Relaxed point defects in InGa7Sb8 (F-43m)

Each is one defect in a periodic cell, named by the atoms that it adds and removes. Nearby atoms may have rearranged, and its site needn't be the most stable one. Unless it was free, the lattice is the bulk crystal's, which may come from another functional.

One interstitial O atom (Ga28In4OSb32), relaxed in r2SCAN with the lattice free:
65
Lattice="-0.0317 -0.0333 12.4024 -0.0333 -12.4016 0.0333 12.4011 -12.335 -12.4008" pbc="T T T"
Ga 12.285 -18.561 -12.269
Sb 10.782 -16.983 -10.766
Sb 10.8 -10.743 -10.784
Ga 9.304 -12.352 -9.288
Ga 12.364 -21.65 -9.246
Ga 9.252 -18.544 -9.236
Sb 10.776 -20.132 -7.756
Sb 7.817 -10.733 -7.801
Sb 7.713 -16.997 -7.697
Sb 10.854 -13.9 -7.734
Ga 9.287 -21.652 -6.158
Ga 9.31 -15.454 -6.182
In 6.214 -12.334 -6.198
Ga 6.233 -6.226 -6.217
Sb 4.889 -16.704 -4.872
Sb 10.831 -23.202 -4.607
Sb 10.769 -16.967 -4.563
Sb 7.885 -13.871 -4.602
Sb 4.584 -10.795 -4.568
Sb 7.752 -7.741 -4.623
O 3.612 -4.845 -3.591
Ga 9.273 -18.578 -3.061
Ga 6.321 -15.346 -3.102
Ga 3.083 -12.403 -3.067
Ga 9.337 -12.311 -3.064
Ga 6.186 -9.298 -3.079
Ga 2.87 -6.324 -2.854
Sb 7.771 -16.966 -1.586
Sb 10.781 -13.973 -1.589
Sb 1.581 -10.805 -1.565
Sb 4.586 -7.831 -1.556
Sb 10.789 -20.14 -1.493
Sb 4.617 -13.979 -1.537
Sb 7.722 -10.84 -1.517
Sb 1.401 -4.69 -1.385
In 6.148 -18.566 0.016
Ga 9.271 -15.473 0.017
In -0.027 -12.402 0.043
Ga 6.151 -12.41 0.009
Ga 3.075 -9.303 0.034
Ga 9.264 -9.281 0.022
Ga 3.08 -3.129 -0.003
Sb 7.74 -20.165 1.642
Sb 1.574 -14.007 1.637
Sb 7.719 -13.934 1.565
Sb 4.625 -10.834 1.555
Sb 1.51 -7.772 1.596
Sb 4.58 -4.599 1.616
Ga 6.167 -15.487 3.108
Ga 3.048 -12.345 3.082
Ga 6.176 -9.284 3.098
Ga 3.078 -6.209 3.112
Ga 0 -3.104 3.114
Sb 4.586 -13.905 4.534
Sb 1.603 -4.598 4.614
Sb 1.501 -10.873 4.697
Sb 4.608 -7.774 4.667
Ga 3.086 -15.38 6.098
Ga 3.064 -9.331 6.232
In 0.001 -6.198 6.237
Ga 0.008 -0.042 6.234
Sb 1.541 -7.863 7.832
Sb 1.554 -1.611 7.769
Ga -0.049 -9.336 9.344
Ga -0.013 -3.162 9.339
